Relaxed structures: Fm-3m TiN(100) on Fm-3m ZrB12(110)

9 cells of TiN(100) on 2 of ZrB12(110), with [02-1] along [1-1-2]; the film is strained by +0.8% and −5.0% in the plane and +0.8% along its normal. The learned potential PET-MAD placed the film on the substrate, for up to three pairs of terminations. DFT then relaxed up to 6 Å on each side of the interface, with the rest of the substrate held and the rest of the film rigid, and the same atoms of each slab alone.

The interface (96 B, 54 N, 54 Ti and 8 Zr atoms), relaxed in r2SCAN+rVV10:
212
Lattice="5.2242 7.3882 0 -5.2242 7.3882 0 0 0 35.84" pbc="T T F"
B 0.955 2.855 6.933
B 0.957 4.536 6.935
B 0.955 10.243 6.933
B 0.957 11.924 6.935
B -0.582 2.159 6.99
B -0.583 5.229 6.993
B -3.035 7.387 6.963
B 2.189 7.387 6.963
B -0.582 9.548 6.99
B -0.583 12.617 6.993
B -1.657 6.423 7.374
B 3.567 6.423 7.374
B -1.656 8.355 7.379
B 3.568 8.355 7.379
B -3.436 5.909 7.623
B 1.788 5.909 7.623
B -3.439 8.864 7.617
B 1.785 8.864 7.617
B -0.351 3.694 7.681
B -0.351 11.082 7.681
B -4.25 7.387 8.32
B 0.974 7.387 8.32
B -0.729 7.387 8.5
B 4.495 7.387 8.5
Zr -2.586 3.698 8.736
Zr -2.586 11.086 8.736
B -1.708 6.145 9.329
B 3.516 6.145 9.329
B -1.706 8.631 9.33
B 3.518 8.631 9.33
B -0.104 3.696 9.395
B -3.466 6.097 9.383
B 1.758 6.097 9.383
B -3.467 8.678 9.381
B 1.757 8.678 9.381
B -0.104 11.084 9.395
B -0.888 2.402 10.247
B 0.881 2.46 10.223
B 0.88 4.931 10.226
B -0.891 4.986 10.246
B -2.626 7.388 10.235
B 2.598 7.388 10.235
B -0.888 9.79 10.247
B 0.882 9.848 10.223
B 0.88 12.319 10.226
B -0.891 12.374 10.246
Zr 0 0 11.118
B -1.773 3.694 11.118
B 1.772 3.694 11.118
Zr 0 7.388 11.118
B -1.773 11.082 11.118
B 1.773 11.082 11.118
B -2.627 7.338 11.903
B 2.606 7.412 11.949
B 0.859 2.435 11.984
B -0.902 2.496 12.031
B -0.884 4.912 12.028
B 0.894 4.963 12.012
B -0.902 9.809 12.021
B 0.84 12.266 12.036
B 0.877 9.895 12.075
B -0.938 12.329 12.053
B -3.543 6.093 12.804
B -1.772 6.073 12.832
B -3.532 8.597 12.755
B -1.768 8.602 12.806
B 3.458 8.699 12.816
B 0.064 3.718 12.94
B 3.429 6.103 12.916
B 1.704 6.157 12.876
B 1.719 8.692 12.898
B -0.081 11.076 13.015
Zr -2.591 3.76 13.543
Zr -2.645 10.885 13.496
B -4.432 7.371 13.601
B 4.328 7.43 13.637
B -0.907 7.334 13.662
B 0.779 7.4 13.658
B -3.526 8.568 14.538
B -1.801 6.06 14.64
B -3.552 6.164 14.601
B -1.796 8.562 14.6
B 3.458 8.745 14.565
B 0.219 3.784 14.654
B 3.486 6.252 14.715
B 1.689 6.452 14.8
B 1.643 8.448 14.773
B -0.208 11.084 14.774
B -0.862 2.55 15.413
B 0.85 2.366 15.465
B -2.682 7.354 15.541
B -0.909 4.894 15.618
B 0.801 5.181 15.629
B -0.944 9.712 15.558
B 0.736 9.697 15.617
B 0.865 12.382 15.567
B 2.781 7.554 15.685
B -0.817 12.519 15.686
B 1.733 3.766 15.835
B -1.794 11.16 15.767
Zr 0.026 0.101 15.907
B 1.748 10.977 15.937
Zr -0.277 7.392 16.005
B -1.756 3.495 16.573
Ti 0.596 2.633 17.783
Ti 2.848 4.261 17.837
Ti -2.909 7.515 18.042
Ti 1.662 10.842 18.011
N 0.224 0.539 18.102
N -1.516 3.054 18.113
Ti -1.156 5.101 18.124
Ti 3.342 8.302 18.144
N -0.861 7.156 18.176
N -3.209 5.502 18.299
N 3.149 6.235 18.314
N 1.39 8.772 18.272
Ti -0.652 9.286 18.279
N -2.689 9.58 18.263
N -0.355 11.228 18.339
Ti -0.056 13.171 18.308
N 0.839 4.625 18.369
Ti 1.197 6.623 18.4
Ti 0.25 0.592 20.245
N 0.515 2.596 20.316
Ti -1.496 3.029 20.336
N -1.201 5.079 20.318
Ti -0.948 7.134 20.301
N -2.955 7.539 20.307
N 3.436 8.348 20.29
N -0.64 9.172 20.348
N 1.697 10.828 20.334
N 2.856 4.241 20.386
Ti 0.828 4.595 20.395
Ti -3.226 5.472 20.365
Ti 3.165 6.268 20.392
N 1.11 6.709 20.376
Ti 1.422 8.806 20.355
Ti -2.699 9.604 20.357
Ti -0.35 11.22 20.395
N -0.036 13.292 20.357
Ti 1.112 6.707 22.448
Ti 3.427 8.352 22.443
Ti -0.633 9.166 22.443
Ti -0.042 13.286 22.446
N 0.239 0.556 22.483
Ti 0.526 2.598 22.482
N -1.5 3.015 22.48
Ti 2.851 4.24 22.516
N 0.823 4.647 22.527
Ti -1.211 5.067 22.463
N -3.24 5.474 22.513
N 3.146 6.295 22.525
N -0.924 7.119 22.497
Ti -2.957 7.531 22.47
N 1.4 8.766 22.514
N -2.667 9.585 22.507
Ti 1.7 10.818 22.486
N -0.339 11.224 22.528
Ti 0.24 0.552 24.644
N 0.531 2.604 24.613
Ti -1.502 3.015 24.644
N 2.853 4.245 24.613
Ti 0.82 4.657 24.644
N -1.21 5.066 24.613
Ti -3.243 5.478 24.644
Ti 3.142 6.298 24.644
N 1.111 6.708 24.613
Ti -0.921 7.119 24.644
N -2.952 7.529 24.613
N 3.433 8.35 24.613
Ti 1.401 8.761 24.644
N -0.63 9.171 24.613
Ti -2.663 9.582 24.644
N 1.692 10.813 24.613
Ti -0.341 11.224 24.644
N -0.049 13.275 24.613
Ti 0.527 2.602 26.735
Ti 2.849 4.244 26.735
Ti -1.214 5.065 26.735
Ti 1.108 6.707 26.735
Ti -2.956 7.527 26.735
Ti 3.43 8.348 26.735
Ti -0.634 9.169 26.735
Ti 1.688 10.811 26.735
Ti -0.053 13.274 26.735
N 0.239 0.55 26.757
N -1.503 3.012 26.757
N 0.819 4.654 26.757
N -3.244 5.475 26.757
N 3.141 6.296 26.757
N -0.922 7.117 26.757
N 1.4 8.759 26.757
N -2.664 9.58 26.757
N -0.342 11.222 26.757
Ti 0.239 0.549 28.757
Ti -1.502 3.012 28.757
Ti 0.82 4.654 28.757
Ti -3.244 5.475 28.757
Ti 3.141 6.295 28.757
Ti -0.922 7.116 28.757
Ti 1.4 8.758 28.757
Ti -2.663 9.579 28.757
Ti -0.342 11.221 28.757
N 0.53 2.603 28.962
N 2.852 4.245 28.962
N -1.212 5.066 28.962
N 1.11 6.707 28.962
N -2.953 7.528 28.962
N 3.432 8.349 28.962
N -0.631 9.17 28.962
N 1.691 10.812 28.962
N -0.051 13.275 28.962

The strained slab of Fm-3m TiN(100) alone (54 N and 54 Ti atoms), relaxed in r2SCAN+rVV10:
108
Lattice="5.2242 7.3882 0 -5.2242 7.3882 0 0 0 24" pbc="T T F"
N 0.229 0.521 6.615
N -1.512 2.984 6.615
N 0.809 4.625 6.615
N -3.254 5.446 6.615
N 3.131 6.267 6.615
N -0.932 7.088 6.615
N 1.39 8.73 6.614
N -2.673 9.551 6.615
N -0.351 11.193 6.614
Ti 0.519 2.573 6.804
Ti 2.841 4.215 6.804
Ti -1.222 5.036 6.804
Ti 1.1 6.678 6.804
Ti -2.963 7.499 6.804
Ti 3.422 8.319 6.804
Ti -0.642 9.14 6.804
Ti 1.68 10.782 6.804
Ti -0.061 13.245 6.804
Ti 0.23 0.521 8.845
N 0.519 2.573 8.79
Ti -1.512 2.984 8.845
N 2.841 4.215 8.79
Ti 0.81 4.626 8.845
N -1.222 5.036 8.79
Ti -3.253 5.446 8.845
Ti 3.132 6.267 8.845
N 1.1 6.678 8.79
Ti -0.931 7.088 8.845
N -2.963 7.499 8.79
N 3.422 8.32 8.79
Ti 1.39 8.73 8.845
N -0.641 9.14 8.79
Ti -2.673 9.551 8.845
N 1.68 10.782 8.79
Ti -0.351 11.193 8.845
N -0.061 13.245 8.79
Ti 0.52 2.574 10.892
Ti 2.842 4.215 10.892
Ti -1.222 5.036 10.892
Ti 1.1 6.678 10.892
Ti -2.963 7.499 10.892
Ti 3.422 8.32 10.892
Ti -0.641 9.14 10.892
Ti 1.681 10.783 10.892
Ti -0.061 13.245 10.892
N 0.23 0.521 10.968
N -1.512 2.984 10.968
N 0.81 4.626 10.968
N -3.253 5.447 10.968
N 3.132 6.268 10.968
N -0.931 7.088 10.968
N 1.391 8.73 10.968
N -2.673 9.551 10.968
N -0.351 11.193 10.968
Ti 0.229 0.522 13.082
N 0.521 2.573 13.051
Ti -1.512 2.985 13.082
N 2.843 4.215 13.051
Ti 0.81 4.627 13.082
N -1.221 5.036 13.051
Ti -3.253 5.447 13.082
Ti 3.132 6.268 13.082
N 1.101 6.678 13.051
Ti -0.932 7.089 13.082
N -2.962 7.499 13.051
N 3.423 8.32 13.051
Ti 1.39 8.731 13.082
N -0.64 9.141 13.051
Ti -2.673 9.552 13.082
N 1.682 10.782 13.051
Ti -0.351 11.194 13.082
N -0.06 13.245 13.051
N 0.228 0.519 15.195
Ti 0.517 2.572 15.173
N -1.513 2.982 15.195
Ti 2.839 4.214 15.173
N 0.809 4.624 15.195
Ti -1.224 5.035 15.173
N -3.254 5.445 15.195
N 3.131 6.266 15.195
Ti 1.097 6.676 15.173
N -0.933 7.087 15.195
Ti -2.966 7.497 15.173
Ti 3.419 8.318 15.173
N 1.389 8.729 15.195
Ti -0.644 9.139 15.173
N -2.674 9.55 15.195
Ti 1.678 10.781 15.173
N -0.352 11.191 15.195
Ti -0.064 13.244 15.173
Ti 0.229 0.519 17.195
Ti -1.513 2.982 17.195
Ti 0.809 4.623 17.195
Ti -3.254 5.444 17.195
Ti 3.131 6.265 17.195
Ti -0.932 7.086 17.195
Ti 1.39 8.728 17.195
Ti -2.674 9.549 17.195
Ti -0.352 11.191 17.195
N 0.52 2.573 17.4
N 2.841 4.215 17.4
N -1.222 5.035 17.4
N 1.1 6.677 17.4
N -2.963 7.498 17.4
N 3.422 8.319 17.4
N -0.641 9.14 17.4
N 1.681 10.782 17.4
N -0.061 13.245 17.4

The interface (96 B, 54 N, 54 Ti and 8 Zr atoms), relaxed in r2SCAN+rVV10:
212
Lattice="5.2242 7.3882 0 -5.2242 7.3882 0 0 0 35.84" pbc="T T F"
B -1.998 3.687 6.898
B -1.998 11.075 6.898
B 1.582 3.691 6.989
Zr -0.214 7.382 6.961
Zr 5.011 7.382 6.961
B 1.582 11.079 6.989
B 0.701 2.266 7.326
B 0.702 5.113 7.33
B 0.701 9.654 7.326
B 0.702 12.501 7.33
B -0.953 2.465 7.395
B -0.955 4.912 7.412
B -0.953 9.853 7.395
B -0.955 12.301 7.412
B -2.458 7.388 7.488
B 2.766 7.388 7.488
B -3.619 6.328 8.197
B 1.606 6.328 8.197
B -3.62 8.443 8.193
B 1.604 8.443 8.193
B 0.226 3.69 8.257
B 0.226 11.078 8.257
B -1.837 6.052 8.365
B 3.388 6.052 8.365
B -1.84 8.726 8.361
B 3.384 8.726 8.361
B -0.952 7.389 9.241
B 4.272 7.389 9.241
B -4.474 7.389 9.283
B 0.75 7.389 9.283
Zr -2.553 3.704 9.44
Zr -2.553 11.093 9.44
B 0.058 3.694 9.983
B -3.512 6.122 10.044
B 1.713 6.122 10.044
B -3.514 8.656 10.043
B 1.711 8.656 10.043
B 0.058 11.082 9.983
B -1.76 6.105 10.121
B 3.464 6.105 10.121
B -1.761 8.676 10.116
B 3.463 8.676 10.116
B 0.889 2.446 10.917
B -0.878 2.469 10.919
B -0.877 4.921 10.92
B 0.89 4.944 10.917
B 0.889 9.834 10.917
B -0.878 9.857 10.919
B -0.877 12.309 10.92
B 0.89 12.332 10.917
B -2.639 7.39 10.965
B 2.585 7.39 10.965
Zr 0.035 7.379 11.662
Zr 5.136 7.432 11.686
B -1.724 3.703 11.901
B 1.786 3.702 11.867
B -1.732 11.082 11.912
B 1.799 11.078 11.862
B 2.567 7.399 12.648
B -0.868 2.367 12.681
B 0.891 2.395 12.678
B 0.925 5.01 12.679
B -0.821 5.067 12.665
B -2.715 7.37 12.713
B 0.88 9.798 12.706
B -0.819 12.428 12.703
B -0.886 9.74 12.752
B 0.956 12.303 12.816
B -0.018 3.706 13.417
B -1.603 6.323 13.54
B 3.568 6.278 13.54
B 1.726 6.202 13.582
B 3.539 8.545 13.567
B -3.511 8.61 13.573
B 1.697 8.58 13.556
B -0.074 11.055 13.579
B -1.695 8.528 13.689
B -3.369 6.039 13.804
Zr 2.597 3.785 14.292
Zr 2.694 10.951 14.309
B -4.307 7.402 14.715
B 4.43 7.423 14.66
B -0.806 7.366 14.801
B 0.92 7.385 14.813
B -0.006 3.665 15.025
B -1.83 5.92 15.255
B -3.361 8.845 15.303
B 1.775 8.834 15.319
B -0.174 11.083 15.26
B 1.758 5.956 15.356
B 3.476 6.156 15.393
B 3.517 8.695 15.428
B -3.539 6.049 15.612
B -1.648 8.672 15.61
B -0.89 4.66 16.046
B 0.937 10.137 16.044
B -0.793 12.38 16.032
B -0.85 2.673 16.071
B 0.934 2.724 16.064
B 0.915 4.609 16.061
B -2.608 7.372 16.13
B 2.36 7.41 16.072
B -0.782 9.928 16.509
B 0.888 12.071 16.537
Ti 0.309 5.727 18.02
N -1.139 10.299 18.033
Ti -0.268 1.717 18.082
Ti 1.954 3.375 18.098
Ti -1.929 4.081 18.053
Ti -3.701 6.649 18.081
Ti -1.476 8.187 18.053
Ti 0.924 9.771 18.234
N 1.159 11.968 18.154
N 4.68 7.054 18.276
Ti 2.632 7.421 18.314
N 0.566 7.798 18.305
Ti -0.877 12.469 18.287
N 2.343 5.382 18.355
N -1.708 6.148 18.364
N -3.471 8.678 18.373
N 2.912 9.463 18.359
N 0.006 3.737 18.491
N -3.754 6.601 20.347
N -1.44 8.245 20.347
N -0.274 1.679 20.393
N 2.055 3.316 20.366
N -2.028 4.141 20.375
Ti 2.331 5.362 20.435
N 0.303 5.78 20.393
Ti -1.727 6.172 20.382
Ti 4.677 7.02 20.443
N 2.625 7.423 20.417
Ti 0.576 7.825 20.429
Ti -3.465 8.668 20.387
Ti 2.917 9.487 20.44
N 0.882 9.888 20.363
Ti -1.141 10.286 20.395
Ti 1.17 11.942 20.387
N -0.859 12.346 20.374
Ti 0.013 3.732 20.451
Ti -0.279 1.669 22.534
Ti 2.049 3.31 22.521
Ti -2.024 4.143 22.529
Ti 0.303 5.79 22.54
Ti -3.754 6.613 22.513
Ti 2.62 7.424 22.516
Ti -1.442 8.234 22.517
Ti 0.878 9.886 22.502
N -1.147 10.296 22.534
N 1.176 11.938 22.535
Ti -0.849 12.349 22.493
N 0.012 3.729 22.587
N 2.334 5.369 22.573
N -1.729 6.189 22.562
N 4.659 7.013 22.573
N 0.591 7.833 22.566
N -3.468 8.656 22.561
N 2.916 9.478 22.575
N -0.276 1.676 24.666
N 2.046 3.318 24.666
Ti 0.013 3.729 24.697
N -2.017 4.139 24.666
Ti 2.335 5.371 24.697
N 0.305 5.781 24.666
Ti -1.728 6.192 24.697
N -3.759 6.602 24.666
Ti 4.657 7.013 24.697
N 2.627 7.422 24.666
Ti 0.594 7.834 24.697
N -1.437 8.243 24.666
Ti -3.47 8.655 24.697
Ti 2.916 9.476 24.697
N 0.885 9.885 24.666
Ti -1.148 10.296 24.697
Ti 1.174 11.938 24.697
N -0.856 12.348 24.666
Ti -0.28 1.674 26.788
Ti 2.042 3.316 26.788
N 0.012 3.727 26.809
Ti -2.021 4.137 26.788
N 2.334 5.369 26.809
Ti 0.301 5.779 26.788
N -1.729 6.189 26.809
Ti -3.762 6.6 26.788
N 4.656 7.01 26.809
Ti 2.623 7.421 26.788
N 0.593 7.831 26.809
Ti -1.441 8.242 26.788
N -3.47 8.652 26.809
N 2.915 9.473 26.809
Ti 0.881 9.884 26.788
N -1.149 10.294 26.809
N 1.173 11.936 26.809
Ti -0.86 12.346 26.788
Ti 0.013 3.726 28.809
Ti 2.334 5.368 28.809
Ti -1.729 6.189 28.809
Ti 4.656 7.01 28.809
Ti 0.593 7.831 28.809
Ti -3.47 8.652 28.809
Ti 2.915 9.473 28.809
Ti -1.148 10.293 28.809
Ti 1.174 11.935 28.809
N -0.277 1.676 29.014
N 2.045 3.317 29.014
N -2.018 4.138 29.014
N 0.303 5.78 29.014
N -3.76 6.601 29.014
N 2.625 7.422 29.014
N -1.438 8.243 29.014
N 0.884 9.885 29.014
N -0.857 12.347 29.014

The interface (96 B, 54 N, 54 Ti and 8 Zr atoms), relaxed in r2SCAN+rVV10:
212
Lattice="5.2242 7.3882 0 -5.2242 7.3882 0 0 0 36" pbc="T T F"
B -1.117 2.263 6.57
B -1.119 5.123 6.567
B -1.117 9.652 6.57
B -1.119 12.511 6.567
B -0.446 3.695 6.821
B -0.446 11.083 6.821
B -1.921 6.417 7.127
B 3.304 6.417 7.127
B -1.92 8.357 7.123
B 3.304 8.357 7.123
B -0.65 7.388 7.907
B 4.574 7.388 7.907
B -4.153 7.389 8.02
B 1.071 7.389 8.02
Zr -2.484 3.701 8.195
Zr -2.484 11.089 8.195
B -0.038 3.696 8.547
B -3.273 6.047 8.512
B 1.951 6.047 8.512
B -3.273 8.732 8.511
B 1.951 8.732 8.511
B -0.038 11.084 8.547
B -1.61 6.194 8.843
B 3.614 6.194 8.843
B -1.61 8.585 8.838
B 3.615 8.585 8.838
B 1.005 2.566 9.429
B 1.003 4.825 9.432
B 1.004 9.955 9.429
B 1.003 12.213 9.432
B -0.775 2.428 9.612
B -0.775 4.963 9.614
B -2.755 7.39 9.591
B 2.47 7.39 9.591
B -0.775 9.817 9.612
B -0.775 12.351 9.614
B -1.697 3.695 10.498
B 1.839 3.695 10.508
B -1.697 11.083 10.498
B 1.839 11.083 10.508
Zr -0.106 7.393 10.637
Zr 5.118 7.393 10.637
B 0.891 2.42 11.276
B 0.891 4.969 11.277
B -2.664 7.388 11.281
B 2.561 7.388 11.281
B 0.891 9.808 11.276
B 0.89 12.357 11.277
B -0.856 2.434 11.365
B -0.857 4.954 11.367
B -0.856 9.822 11.365
B -0.857 12.342 11.367
B 1.694 6.156 12.135
B 0.061 3.694 12.21
B -3.512 6.115 12.247
B -1.755 6.135 12.183
B 3.478 6.153 12.171
B -3.529 8.627 12.177
B -1.75 8.632 12.152
B 1.704 8.639 12.173
B 3.476 8.628 12.192
B 0.056 11.091 12.24
Zr -2.541 11.112 12.919
Zr -2.499 3.657 12.958
B -4.405 7.377 13.12
B -0.888 7.387 13.065
B 0.812 7.392 13.064
B 4.361 7.389 13.093
B 0.031 3.692 13.864
B 1.696 6.109 13.889
B -1.739 8.696 13.921
B 0.082 11.116 13.923
B -1.789 6.121 14.001
B 3.459 6.12 13.963
B 1.705 8.629 13.97
B 3.469 8.621 14.012
B -3.512 8.673 13.968
B -3.548 6.167 14.146
B -0.914 2.501 14.786
B -0.953 4.857 14.788
B 0.845 4.929 14.77
B -0.826 9.858 14.811
B 0.967 9.883 14.826
B -0.873 12.306 14.796
B 0.872 2.483 14.864
B 2.552 7.336 14.912
B -2.599 7.474 14.933
B 0.869 12.335 15.093
Zr -0.068 7.361 15.368
Zr 5.112 7.416 15.522
B 1.857 3.787 15.828
B -1.654 11.185 15.908
B -1.575 3.669 16.087
B 1.837 10.846 16.08
B -0.382 2.342 16.37
B -0.463 4.998 16.449
B 1.258 5.326 16.407
B -0.54 12.468 16.44
B 1.342 2.248 16.528
B 2.196 6.871 16.525
B -2.577 8.266 16.549
B -1.326 9.578 16.455
B 0.46 9.669 16.481
B 1.024 12.008 17.017
Ti 2.544 3.678 18.109
N -3.542 5.009 18.343
Ti 0.825 6.159 18.344
Ti -0.904 8.683 18.396
Ti 0.217 2.074 18.558
Ti -3.181 7.099 18.615
Ti 3.069 7.803 18.56
Ti -0.431 12.77 18.623
Ti -1.457 4.51 18.664
N 5.169 7.42 18.698
Ti 1.371 10.246 18.709
N 0.545 4.092 18.846
N -1.208 6.614 18.796
N 3.38 9.851 18.782
N 2.816 5.708 18.86
N 1.092 8.211 18.865
N -2.933 9.132 18.921
N -0.699 10.732 18.88
N -1.527 4.545 20.787
Ti 2.83 5.76 20.839
Ti -1.219 6.593 20.827
N -3.252 7.007 20.793
N 3.121 7.815 20.825
N 1.37 10.294 20.825
Ti -0.691 10.707 20.846
N -0.361 12.756 20.842
N 0.219 2.08 20.858
Ti 0.531 4.127 20.852
N 0.8 6.178 20.899
Ti 5.163 7.421 20.862
Ti 1.088 8.239 20.86
N -0.933 8.649 20.901
Ti -2.968 9.067 20.859
Ti 3.427 9.868 20.863
Ti 1.656 12.358 20.904
N 2.539 3.728 20.958
Ti -1.522 4.543 22.943
Ti 0.21 2.069 23.01
Ti 2.536 3.721 23.036
N 0.51 4.132 23.04
N 2.828 5.773 23.039
Ti 0.798 6.192 23.02
N -1.229 6.595 23.024
Ti -3.265 7.013 22.971
N 5.154 7.417 23.017
Ti 3.129 7.825 22.997
N 1.091 8.234 23.043
Ti -0.938 8.639 23.026
N -2.972 9.06 23.048
N 3.414 9.878 23.023
Ti 1.381 10.288 22.953
N -0.651 10.701 23.038
N 1.67 12.34 23.011
Ti -0.358 12.763 22.991
N 0.22 2.079 25.139
N 2.542 3.721 25.139
N -1.521 4.542 25.139
N 0.801 6.184 25.139
N -3.263 7.005 25.139
N 3.123 7.826 25.139
N -0.941 8.647 25.139
N 1.381 10.288 25.139
N -0.36 12.751 25.139
Ti 0.509 4.132 25.17
Ti 2.831 5.774 25.17
Ti -1.232 6.595 25.17
Ti 5.153 7.416 25.17
Ti 1.09 8.237 25.17
Ti -2.973 9.058 25.17
Ti 3.412 9.879 25.17
Ti -0.652 10.7 25.17
Ti 1.67 12.341 25.17
Ti 0.217 2.078 27.261
Ti 2.538 3.72 27.261
N 0.508 4.13 27.282
Ti -1.525 4.54 27.261
N 2.83 5.772 27.282
Ti 0.797 6.182 27.261
N -1.233 6.593 27.282
Ti -3.266 7.003 27.261
N 5.152 7.414 27.282
Ti 3.119 7.824 27.261
N 1.089 8.235 27.282
Ti -0.945 8.645 27.261
N -2.974 9.055 27.282
N 3.411 9.876 27.282
Ti 1.377 10.287 27.261
N -0.653 10.697 27.282
N 1.669 12.339 27.282
Ti -0.364 12.749 27.261
Ti 0.509 4.129 29.283
Ti 2.831 5.771 29.283
Ti -1.233 6.592 29.283
Ti 5.152 7.413 29.283
Ti 1.089 8.234 29.283
Ti -2.974 9.055 29.283
Ti 3.411 9.876 29.283
Ti -0.652 10.697 29.283
Ti 1.67 12.339 29.283
N 0.219 2.079 29.487
N 2.541 3.72 29.487
N -1.522 4.541 29.487
N 0.8 6.183 29.487
N -3.264 7.004 29.487
N 3.122 7.825 29.487
N -0.942 8.646 29.487
N 1.38 10.288 29.487
N -0.361 12.751 29.487
